Relaxed structures from a DFT study of the Σ77 (8-23)[11-2] symmetric tilt grain boundary in CsCl-type IrAl

They can include metastable forms and reference structures, such as a clean host or a free molecule. Learned potentials proposed many of the starting structures, and made any amorphous part.

One form of the boundary (74 Al and 74 Ir atoms), relaxed in r2SCAN:
148
Lattice="7.3328 0 0 -1.2221 10.7242 0 0 0 26.3155" pbc="T T T"
Al 1.819 2.704 0.076
Ir 4.274 10.076 0.283
Al 0.609 6.75 0.414
Ir 4.276 3.408 0.586
Al 0.598 0.034 0.828
Ir 3.048 7.433 0.939
Al 6.716 4.097 1.116
Ir 3.053 0.742 1.228
Al 5.497 8.14 1.494
Ir 1.846 4.817 1.618
Al 5.544 1.44 1.773
Ir 0.626 8.804 1.996
Ir 0.613 2.151 2.227
Al 4.276 5.51 2.196
Al 3.084 9.514 2.543
Ir -0.565 6.201 2.576
Al 3.121 2.878 2.757
Ir 5.522 10.197 3.051
Ir 5.539 3.532 3.308
Al 1.823 6.846 3.317
Al 1.822 0.154 3.513
Ir 4.346 7.553 3.708
Ir 4.327 0.95 3.9
Al 0.674 4.347 3.883
Ir 3.126 4.928 4.449
Al -0.588 8.246 4.468
Al 6.721 1.524 4.591
Ir 1.879 2.323 4.738
Al 5.686 5.648 4.704
Ir 1.886 8.949 4.67
Al 3.16 0.444 5.964
Al 4.301 3.009 5.953
Ir 6.786 3.673 5.974
Al 3.242 7.057 5.966
Ir -0.538 10.409 5.989
Ir 0.724 6.459 6.374
Al 4.378 9.728 6.559
Ir 1.929 2.35 7.212
Al 5.631 5.652 7.24
Ir 1.949 9.013 7.319
Al 6.786 1.585 7.385
Ir 3.164 4.958 7.526
Al -0.564 8.298 7.522
Ir 4.388 0.936 8.025
Al 0.7 4.362 8.051
Ir 4.371 7.639 8.243
Al 1.875 0.201 8.46
Ir 5.57 3.548 8.647
Al 1.894 6.893 8.689
Ir 5.567 10.237 8.922
Al 3.16 2.903 9.202
Ir -0.541 6.246 9.333
Al 3.108 9.562 9.484
Ir 0.654 2.172 9.733
Al 4.309 5.528 9.763
Ir 0.658 8.85 9.973
Al 5.574 1.475 10.192
Ir 1.88 4.843 10.317
Al 5.538 8.178 10.474
Ir 3.099 0.784 10.739
Al 6.761 4.124 10.826
Ir 3.092 7.462 11.018
Al 0.65 0.08 11.178
Ir 4.316 3.44 11.369
Al 0.651 6.781 11.531
Ir 4.322 10.113 11.691
Al 1.86 2.738 11.895
Ir 5.522 6.075 12.036
Al 1.85 9.41 12.201
Ir 6.74 2.031 12.423
Al 3.072 5.375 12.556
Ir -0.589 8.723 12.696
Al 4.303 1.35 12.939
Ir 0.636 4.682 13.041
Al 4.291 8.02 13.234
Ir 1.836 0.648 13.44
Al 5.501 3.975 13.571
Ir 1.834 7.316 13.744
Al 5.513 10.69 13.985
Ir 3.063 3.291 14.097
Al -0.606 6.627 14.274
Ir 3.058 9.982 14.385
Al 0.613 2.584 14.652
Ir 4.265 5.908 14.776
Al 0.567 9.284 14.931
Ir 5.485 1.92 15.153
Al 1.834 5.214 15.354
Ir 5.498 8.573 15.385
Al 3.026 1.21 15.7
Ir 6.676 4.523 15.734
Al 2.989 7.846 15.915
Ir 0.589 0.528 16.208
Al 4.288 3.879 16.474
Ir 0.571 7.192 16.465
Al 4.289 10.57 16.671
Ir 1.765 3.171 16.865
Al 5.437 6.378 17.041
Ir 1.784 9.774 17.058
Al 6.698 2.479 17.625
Ir 2.985 5.797 17.607
Al -0.61 9.2 17.749
Ir 4.225 1.775 17.828
Al 0.425 5.076 17.861
Ir 4.232 8.401 17.895
Ir 6.648 0.315 19.147
Al 2.868 3.667 19.123
Ir -0.675 7.051 19.132
Al 1.81 7.715 19.11
Al 2.95 10.28 19.122
Ir 5.386 4.265 19.532
Al 1.732 0.996 19.717
Al 0.48 5.072 20.398
Ir 4.181 8.374 20.37
Ir 4.162 1.711 20.477
Al -0.676 9.139 20.543
Al 6.675 2.426 20.68
Ir 2.947 5.766 20.684
Al 5.41 6.363 21.208
Ir 1.722 9.788 21.183
Ir 1.739 3.085 21.401
Al 4.235 10.523 21.617
Al 4.216 3.831 21.847
Ir 0.541 7.176 21.805
Ir 0.543 0.487 22.079
Al 2.95 7.821 22.36
Ir 6.652 4.478 22.491
Al 3.003 1.162 22.641
Al 1.802 5.197 22.921
Ir 5.456 8.552 22.891
Ir 5.452 1.874 23.131
Al 0.536 9.25 23.349
Ir 4.231 5.881 23.475
Al 0.573 2.546 23.632
Ir 3.012 9.94 23.897
Al -0.65 6.6 23.984
Ir 3.019 3.262 24.176
Al 5.461 10.644 24.336
Ir 1.794 7.284 24.527
Al 5.46 3.943 24.688
Ir 1.788 0.611 24.849
Al 4.25 7.986 25.053
Ir 0.589 4.649 25.194
Al 4.261 1.314 25.359
Ir -0.629 8.693 25.581
Al 3.039 5.349 25.714
Ir 6.7 2.001 25.854
Al 1.808 9.374 26.096
Ir 5.474 6.042 26.199

One form of the boundary (76 Al and 76 Ir atoms), relaxed in r2SCAN:
152
Lattice="7.3328 0 0 -1.2221 10.7242 0 0 0 26.9646" pbc="T T T"
Al 1.229 2.56 0.145
Ir 3.667 9.931 0.304
Al 0.004 6.582 0.49
Ir 3.679 3.256 0.672
Al -1.206 10.639 0.817
Ir 2.452 7.277 0.985
Al 6.124 3.946 1.181
Ir 2.465 0.611 1.301
Al 4.898 7.971 1.516
Ir 1.239 4.641 1.699
Al 4.917 1.314 1.835
Ir 0.034 8.679 2.018
Ir 0.009 2.01 2.342
Al 3.676 5.323 2.254
Al 2.471 9.366 2.543
Ir 6.14 6.01 2.677
Al 2.464 2.719 2.909
Ir 4.926 10.091 2.987
Al 1.281 6.725 3.246
Ir 4.944 3.388 3.415
Al 1.3 0.083 3.506
Ir 3.71 7.417 3.696
Ir 3.739 0.765 4.003
Al 0.039 4.097 4.031
Al 6.183 8.103 4.186
Ir 2.485 4.789 4.468
Al 6.131 1.416 4.738
Ir 1.31 8.818 4.765
Ir 1.255 2.119 5.028
Al 4.893 5.443 5.031
Al 3.689 9.567 5.181
Ir 0.046 6.254 5.414
Ir -1.073 10.185 5.62
Al 3.836 2.854 5.673
Al 2.598 0.245 6.214
Ir 6.176 3.521 6.225
Al 2.431 6.808 6.15
Ir 4.933 7.628 6.267
Al 0.026 8.338 7.305
Al 0.064 1.615 7.497
Ir 2.412 2.383 7.54
Ir 2.503 9.071 7.544
Al 4.844 9.92 7.489
Al 6.225 5.79 7.558
Ir 3.74 5.157 7.69
Al 1.273 4.457 8.345
Ir 4.959 1.218 8.374
Ir 4.964 7.762 8.847
Al 2.504 0.311 8.865
Ir 6.19 3.705 9.001
Al 2.479 7.01 9.036
Ir -1.139 10.422 9.434
Al 3.723 3.128 9.488
Ir 0.078 6.368 9.693
Al 3.66 9.738 9.86
Ir 1.254 2.337 10.112
Al 4.919 5.623 10.141
Ir 1.256 8.986 10.353
Al 6.161 1.633 10.527
Ir 2.475 4.99 10.694
Al 6.168 8.308 10.908
Ir 3.698 0.945 11.081
Al 0.018 4.291 11.191
Ir 3.688 7.603 11.429
Al 1.26 0.247 11.584
Ir 4.907 3.586 11.746
Al 1.25 6.922 11.901
Ir 4.901 10.265 12.104
Al 2.449 2.899 12.242
Ir 6.121 6.219 12.455
Al 2.446 9.55 12.553
Ir -0.007 2.193 12.798
Al 3.673 5.532 12.935
Ir 0.009 8.865 13.103
Al 4.887 1.492 13.278
Ir 1.23 4.839 13.444
Al 4.882 8.164 13.627
Ir 2.444 0.794 13.787
Al 6.106 4.142 13.972
Ir 2.431 7.468 14.155
Al 7.317 0.085 14.3
Ir 3.658 3.447 14.467
Al -0.013 6.779 14.663
Ir 3.645 10.113 14.783
Al 1.213 2.753 14.999
Ir 4.871 6.083 15.182
Al 1.194 9.41 15.318
Ir 6.076 2.045 15.5
Al 2.435 5.401 15.737
Ir 6.102 8.714 15.825
Al 3.64 1.358 16.026
Ir -0.029 4.714 16.16
Al 3.647 8.005 16.391
Ir 1.184 0.633 16.469
Al 4.83 4 16.728
Ir 1.167 7.336 16.897
Al 4.811 10.641 16.989
Ir 2.401 3.307 17.178
Al 6.071 6.627 17.513
Ir 2.372 9.959 17.485
Al -0.072 2.621 17.668
Ir 3.626 5.935 17.951
Ir 4.801 1.906 18.247
Al -0.02 9.308 18.22
Al 1.218 5.281 18.513
Ir 4.856 8.605 18.51
Al 2.421 1.157 18.663
Ir 6.065 4.47 18.896
Ir 7.184 0.539 19.103
Al 2.275 7.871 19.156
Al 3.679 3.916 19.632
Ir 1.178 3.096 19.75
Ir -0.065 7.203 19.707
Al 3.513 10.479 19.696
Al 6.085 2.386 20.788
Al 1.266 0.804 20.971
Ir 3.608 1.653 21.026
Al -0.115 4.934 21.04
Ir 3.699 8.342 21.022
Al 6.047 9.109 20.979
Ir 2.37 5.567 21.173
Al 4.837 6.267 21.827
Ir 1.151 9.506 21.856
Ir 1.147 2.962 22.329
Al 3.606 10.413 22.348
Al 3.632 3.714 22.519
Ir -0.079 7.02 22.483
Ir 7.25 0.302 22.916
Al 2.388 7.596 22.971
Ir 6.033 4.356 23.176
Al 2.45 0.986 23.342
Al 1.192 5.101 23.623
Ir 4.856 8.387 23.594
Ir 4.855 1.738 23.835
Al -0.051 9.091 24.009
Ir 3.635 5.734 24.176
Al -0.058 2.417 24.391
Ir 2.412 9.779 24.563
Al 6.092 6.433 24.674
Ir 2.422 3.121 24.911
Al 4.85 10.477 25.066
Ir 1.204 7.138 25.229
Al 4.861 3.802 25.384
Ir 1.21 0.459 25.586
Al 3.661 7.825 25.724
Ir -0.011 4.505 25.937
Al 3.665 1.175 26.035
Ir 6.118 8.531 26.28
Al 2.437 5.192 26.417
Ir 6.101 1.859 26.585
Al 1.223 9.232 26.76
Ir 4.881 5.885 26.926

One form of the boundary (74 Al and 74 Ir atoms), relaxed in r2SCAN:
148
Lattice="7.3328 0 0 -1.2221 10.7242 0 0 0 26.2396" pbc="T T T"
Al 1.15 2.704 0.11
Ir 3.59 10.091 0.297
Al -0.083 6.742 0.492
Ir 3.602 3.414 0.654
Al 7.266 0.073 0.794
Ir 2.378 7.438 0.994
Al 6.052 4.099 1.154
Ir 2.368 0.763 1.28
Al 4.826 8.145 1.517
Ir 1.172 4.803 1.678
Al 4.852 1.467 1.788
Ir -0.061 8.839 2.025
Al 3.61 5.494 2.241
Ir -0.062 2.152 2.307
Al 2.383 9.531 2.524
Ir 6.055 6.198 2.691
Al 2.4 2.862 2.851
Ir 4.844 10.235 3.029
Al 1.197 6.881 3.221
Ir 4.874 3.549 3.36
Al 1.157 0.197 3.573
Ir 3.634 7.602 3.727
Al -0.022 4.263 3.91
Ir 3.655 0.911 3.954
Al 6.09 8.287 4.288
Ir 2.433 4.928 4.444
Al 6.076 1.554 4.662
Ir 1.202 8.972 4.704
Ir 1.18 2.29 4.953
Al 4.85 5.668 5.005
Al 3.655 9.814 5.328
Ir 0.045 6.354 5.414
Al 3.803 2.968 5.558
Ir 6.074 10.348 5.84
Al 2.456 6.977 6.008
Al 2.501 0.365 6.099
Ir 6.158 3.678 6.052
Ir 4.898 7.838 6.441
Al 0.068 1.703 7.338
Al 1.117 4.697 7.285
Ir 2.405 9.101 7.347
Ir 2.394 2.465 7.406
Ir 3.692 5.051 7.366
Al 0.017 8.343 7.42
Al 6.047 5.901 7.459
Ir 5.058 0.987 7.938
Al 2.55 0.266 8.642
Ir 6.313 3.608 8.723
Al 2.628 6.936 8.739
Ir -1.141 10.225 8.845
Al 3.931 2.945 9.182
Al 3.821 9.514 9.35
Ir 0.182 6.187 9.378
Ir 1.321 2.19 9.838
Al 4.975 5.548 9.823
Ir 1.295 8.832 10
Al 6.235 1.455 10.133
Ir 2.592 4.828 10.341
Al 6.161 8.115 10.299
Ir 3.794 0.78 10.736
Al 0.13 4.144 10.882
Ir 3.775 7.478 11.016
Al 1.279 0.059 11.144
Ir 5.019 3.422 11.417
Al 1.334 6.767 11.544
Ir 4.985 10.088 11.664
Al 2.553 2.743 11.898
Ir 6.188 6.08 12.087
Al 2.515 9.397 12.183
Ir 0.076 2.021 12.452
Al 3.741 5.376 12.538
Ir 0.066 8.706 12.696
Al 4.992 1.323 12.919
Ir 1.309 4.679 13.094
Al 4.961 8.02 13.23
Ir 2.521 0.633 13.417
Al 6.193 3.982 13.612
Ir 2.509 7.311 13.774
Al -1.156 10.651 13.914
Ir 3.733 3.286 14.114
Al 0.059 6.625 14.274
Ir 3.743 9.961 14.399
Al 1.285 2.579 14.637
Ir 4.938 5.921 14.798
Al 1.259 9.257 14.908
Ir 6.172 1.886 15.145
Al 2.501 5.231 15.36
Ir 6.173 8.572 15.427
Al 3.727 1.193 15.643
Ir 0.056 4.527 15.811
Al 3.71 7.863 15.971
Ir 1.267 0.489 16.148
Al 4.914 3.843 16.341
Ir 1.236 7.175 16.48
Al 4.953 10.527 16.693
Ir 2.477 3.122 16.846
Al 6.132 6.461 17.029
Ir 2.456 9.813 17.073
Al 0.021 2.438 17.408
Ir 3.678 5.796 17.564
Ir 4.908 1.753 17.824
Al 0.035 9.171 17.782
Al 1.26 5.056 18.125
Ir 4.931 8.434 18.073
Al 2.455 0.911 18.447
Ir 6.066 4.371 18.534
Al 2.307 7.756 18.678
Ir 0.037 0.377 18.96
Al 3.655 3.747 19.128
Ir -0.047 7.046 19.172
Al 3.609 10.359 19.219
Ir 1.212 2.886 19.561
Al 4.993 6.028 20.405
Ir 3.705 1.623 20.466
Al 6.093 2.381 20.54
Ir 2.418 5.673 20.486
Ir 3.717 8.259 20.526
Al 6.043 9.021 20.458
Al 0.063 4.823 20.579
Ir 1.053 9.737 21.058
Ir -0.202 7.116 21.843
Al 3.56 10.459 21.762
Al 3.483 3.788 21.859
Ir 7.252 0.499 21.965
Al 2.179 7.779 22.302
Al 2.29 1.21 22.469
Ir 5.929 4.537 22.497
Al 1.135 5.176 22.943
Ir 4.789 8.534 22.958
Ir 4.816 1.892 23.119
Al -0.124 9.269 23.253
Al -0.051 2.609 23.419
Ir 3.519 5.896 23.461
Ir 2.317 9.944 23.856
Al 5.981 6.58 24.002
Ir 2.336 3.246 24.136
Al 4.832 10.666 24.263
Ir 1.092 7.302 24.536
Al 4.776 3.957 24.664
Ir 1.125 0.636 24.784
Al 3.558 7.981 25.018
Ir -0.077 4.644 25.207
Al 3.596 1.327 25.303
Ir 6.034 8.703 25.571
Al 2.369 5.348 25.658
Ir 6.045 2.019 25.816
Al 1.119 9.401 26.039
Ir 4.802 6.045 26.214

The cleaved cell (74 Al and 74 Ir atoms), relaxed in r2SCAN:
148
Lattice="7.3328 0 0 -1.2221 10.7242 0 0 0 39.3155" pbc="T T F"
Ir 6.852 3.733 6.601
Al 2.984 7.111 6.672
Al 4.417 2.992 6.87
Ir 0.689 6.288 7.138
Ir 1.895 2.44 7.421
Al 5.584 5.72 7.432
Al 6.762 1.527 7.774
Ir 1.911 9.019 7.796
Ir 3.235 4.985 7.957
Al -0.504 8.333 8.03
Ir 4.337 0.921 8.356
Al 1.839 0.262 8.62
Al 0.759 4.294 8.589
Ir 4.441 7.633 8.663
Ir 5.586 3.584 9.1
Al 1.92 6.939 9.204
Ir 5.603 10.243 9.334
Al 3.141 2.843 9.506
Ir -0.543 6.229 9.773
Al 3.159 9.568 9.829
Ir 0.659 2.169 10.094
Al 4.335 5.557 10.155
Ir 0.657 8.878 10.416
Al 5.536 1.449 10.504
Ir 1.911 4.829 10.757
Al 5.552 8.187 10.88
Ir 3.077 0.778 11.106
Al 6.781 4.13 11.248
Ir 3.102 7.481 11.438
Al 0.631 0.076 11.539
Ir 4.326 3.435 11.744
Al 0.654 6.791 11.918
Ir 4.304 10.119 12.113
Al 1.877 2.729 12.268
Ir 5.528 6.082 12.45
Al 1.855 9.426 12.595
Ir 6.749 2.027 12.789
Al 3.091 5.375 12.957
Ir -0.587 8.733 13.108
Al 4.299 1.352 13.296
Ir 0.645 4.682 13.453
Al 4.297 8.032 13.638
Ir 1.834 0.651 13.828
Al 5.505 3.971 13.948
Ir 1.838 7.32 14.147
Al 5.51 10.691 14.366
Ir 3.07 3.288 14.482
Al -0.6 6.631 14.669
Ir 3.051 9.991 14.799
Al 0.615 2.586 15.028
Ir 4.271 5.91 15.176
Al 0.571 9.287 15.325
Ir 5.488 1.919 15.531
Al 1.838 5.218 15.742
Ir 5.501 8.58 15.787
Al 3.028 1.216 16.085
Ir 6.678 4.52 16.131
Al 2.99 7.851 16.31
Ir 0.593 0.533 16.596
Al 4.287 3.877 16.848
Ir 0.571 7.195 16.868
Al 4.29 10.575 17.059
Ir 1.772 3.176 17.248
Al 5.44 6.38 17.434
Ir 1.78 9.782 17.461
Al 6.703 2.483 17.998
Ir 2.989 5.798 17.993
Al -0.612 9.204 18.139
Ir 4.233 1.781 18.215
Al 0.43 5.077 18.256
Ir 4.231 8.407 18.29
Ir 6.653 0.329 19.524
Al 2.876 3.671 19.509
Ir -0.676 7.059 19.527
Al 1.814 7.717 19.495
Al 2.958 10.285 19.515
Ir 5.399 4.273 19.958
Al 1.741 0.994 20.104
Al 0.487 5.075 20.79
Ir 4.181 8.372 20.764
Ir 4.173 1.714 20.863
Al -0.676 9.143 20.935
Al 6.688 2.423 21.07
Ir 2.948 5.765 21.076
Al 5.412 6.367 21.609
Ir 1.725 9.786 21.572
Ir 1.744 3.082 21.786
Al 4.239 10.524 22.006
Al 4.214 3.832 22.246
Ir 0.542 7.175 22.199
Ir 0.547 0.486 22.469
Al 2.95 7.817 22.758
Ir 6.651 4.477 22.879
Al 3.008 1.163 23.022
Al 1.801 5.195 23.316
Ir 5.455 8.548 23.281
Ir 5.457 1.874 23.521
Al 0.538 9.246 23.741
Ir 4.231 5.881 23.878
Al 0.576 2.55 24.02
Ir 3.012 9.938 24.274
Al -0.65 6.596 24.38
Ir 3.017 3.261 24.555
Al 5.465 10.642 24.724
Ir 1.791 7.28 24.929
Al 5.457 3.945 25.085
Ir 1.797 0.614 25.228
Al 4.248 7.983 25.455
Ir 0.574 4.65 25.576
Al 4.271 1.315 25.739
Ir -0.629 8.679 25.962
Al 3.028 5.346 26.116
Ir 6.711 2.01 26.25
Al 1.818 9.371 26.47
Ir 5.481 6.039 26.618
Al 1.82 2.718 26.784
Ir 4.274 10.083 26.958
Al 0.592 6.732 27.17
Ir 4.265 3.4 27.281
Al 0.621 0.044 27.474
Ir 3.04 7.431 27.657
Ir 3.064 0.753 27.931
Al 6.707 4.102 27.851
Al 5.491 8.121 28.217
Ir 1.806 4.804 28.292
Al 5.533 1.458 28.494
Ir 0.626 8.802 28.663
Ir 0.633 2.146 28.944
Al 4.267 5.484 28.864
Al 3.083 9.569 29.212
Ir -0.567 6.196 29.408
Al 3.142 2.82 29.509
Ir 5.536 10.234 29.625
Ir 5.602 3.531 30.045
Al 1.853 6.839 30.138
Al 1.904 0.221 30.158
Ir 4.333 7.596 30.403
Al 0.602 4.257 30.642
Ir 4.433 0.96 30.705
Ir 3.049 4.814 30.936
Al -0.53 8.261 30.998
Ir 1.936 9.064 31.324
Al 6.798 1.675 31.372
Al 5.319 5.577 31.426
Ir 1.902 2.328 31.555
Al 4.368 9.705 31.884
Ir -0.558 10.396 32.189
Al 2.986 0.406 32.715

The cleaved cell (74 Al and 74 Ir atoms), relaxed in r2SCAN:
148
Lattice="7.3328 0 0 -1.2221 10.7242 0 0 0 39.3155" pbc="T T F"
Al 3.002 0.421 7.052
Ir 6.83 3.77 7.307
Al 2.989 7.027 7.388
Al 4.418 3.096 7.561
Ir -0.528 10.42 7.593
Ir 0.723 6.301 7.892
Al 4.422 9.726 7.927
Ir 2.005 2.391 8.107
Al 5.589 5.684 8.208
Ir 2.003 9.047 8.382
Al 6.81 1.614 8.456
Al -0.519 8.261 8.729
Ir 3.217 4.98 8.771
Ir 4.405 0.949 9.114
Al 0.744 4.275 9.315
Ir 4.388 7.612 9.445
Al 1.904 0.288 9.63
Ir 5.578 3.558 9.864
Al 1.892 6.929 9.969
Ir 5.558 10.255 10.187
Al 3.114 2.872 10.284
Ir -0.578 6.227 10.529
Al 3.099 9.561 10.613
Ir 0.651 2.182 10.864
Al 4.322 5.521 10.965
Ir 0.651 8.875 11.145
Al 5.556 1.475 11.335
Ir 1.881 4.833 11.529
Al 5.537 8.176 11.659
Ir 3.096 0.793 11.879
Al 6.763 4.138 12.027
Ir 3.088 7.473 12.207
Al 0.649 0.093 12.37
Ir 4.31 3.431 12.532
Al 0.636 6.783 12.694
Ir 4.308 10.12 12.876
Al 1.861 2.738 13.057
Ir 5.512 6.082 13.233
Al 1.849 9.42 13.37
Ir 6.742 2.036 13.589
Al 3.072 5.375 13.739
Ir -0.592 8.728 13.881
Al 4.302 1.352 14.1
Ir 0.631 4.684 14.235
Al 4.286 8.031 14.418
Ir 1.836 0.653 14.61
Al 5.493 3.975 14.741
Ir 1.827 7.32 14.92
Al 5.506 10.692 15.154
Ir 3.06 3.289 15.267
Al -0.61 6.629 15.457
Ir 3.05 9.99 15.565
Al 0.611 2.586 15.824
Ir 4.26 5.91 15.959
Al 0.565 9.288 16.106
Ir 5.482 1.923 16.324
Al 1.831 5.22 16.531
Ir 5.494 8.58 16.566
Al 3.025 1.216 16.875
Ir 6.672 4.521 16.918
Al 2.984 7.852 17.09
Ir 0.586 0.532 17.38
Al 4.28 3.881 17.639
Ir 0.564 7.198 17.646
Al 4.286 10.574 17.843
Ir 1.766 3.174 18.039
Al 5.433 6.381 18.219
Ir 1.779 9.783 18.235
Al 6.701 2.478 18.799
Ir 2.983 5.801 18.781
Al -0.615 9.207 18.926
Ir 4.23 1.782 19.003
Al 0.427 5.081 19.04
Ir 4.227 8.407 19.072
Ir 6.65 0.319 20.332
Al 2.878 3.671 20.296
Ir -0.675 7.058 20.308
Al 1.813 7.716 20.287
Al 2.954 10.286 20.295
Ir 5.403 4.267 20.742
Al 1.74 0.997 20.89
Ir 4.182 8.375 21.546
Al 0.489 5.075 21.574
Ir 4.169 1.714 21.652
Al -0.677 9.139 21.723
Al 6.684 2.423 21.865
Ir 2.953 5.763 21.857
Ir 1.722 9.785 22.349
Al 5.414 6.369 22.391
Ir 1.744 3.083 22.571
Al 4.24 10.524 22.789
Al 4.216 3.83 23.031
Ir 0.544 7.174 22.979
Ir 0.548 0.487 23.253
Al 2.952 7.816 23.537
Ir 6.652 4.477 23.66
Al 3.006 1.16 23.811
Al 1.803 5.195 24.099
Ir 5.457 8.549 24.065
Ir 5.457 1.871 24.313
Al 0.538 9.245 24.523
Ir 4.234 5.879 24.654
Al 0.573 2.548 24.811
Ir 3.01 9.939 25.047
Al -0.647 6.599 25.162
Ir 3.019 3.261 25.335
Al 5.466 10.642 25.512
Ir 1.795 7.279 25.702
Al 5.465 3.939 25.869
Ir 1.791 0.611 26.011
Al 4.252 7.983 26.233
Ir 0.58 4.647 26.354
Al 4.265 1.312 26.536
Ir -0.628 8.684 26.747
Al 3.038 5.348 26.892
Ir 6.712 2 27.048
Al 1.817 9.376 27.247
Ir 5.487 6.038 27.39
Al 1.827 2.706 27.561
Ir 4.267 10.083 27.737
Al 0.601 6.734 27.939
Ir 4.275 3.4 28.062
Al 0.6 0.03 28.305
Ir 3.038 7.439 28.421
Al 6.715 4.093 28.634
Ir 3.04 0.737 28.707
Al 5.497 8.133 28.994
Ir 1.828 4.788 29.059
Al 5.52 1.445 29.298
Ir 0.63 8.809 29.421
Al 4.285 5.52 29.639
Ir 0.642 2.141 29.723
Al 3.12 9.574 30.011
Ir -0.541 6.186 30.155
Al 3.163 2.812 30.271
Ir 5.571 10.237 30.502
Ir 5.609 3.558 30.841
Al 1.866 6.81 30.846
Al 1.868 0.175 31.087
Ir 4.356 7.601 31.15
Ir 4.384 0.949 31.415
Al 0.628 4.256 31.385
Ir 3.088 4.831 31.702
Al -0.561 8.316 31.686
Al 6.804 1.617 31.999
Ir 1.855 8.969 31.983
Al 5.352 5.636 32.202
Ir 1.886 2.335 32.264
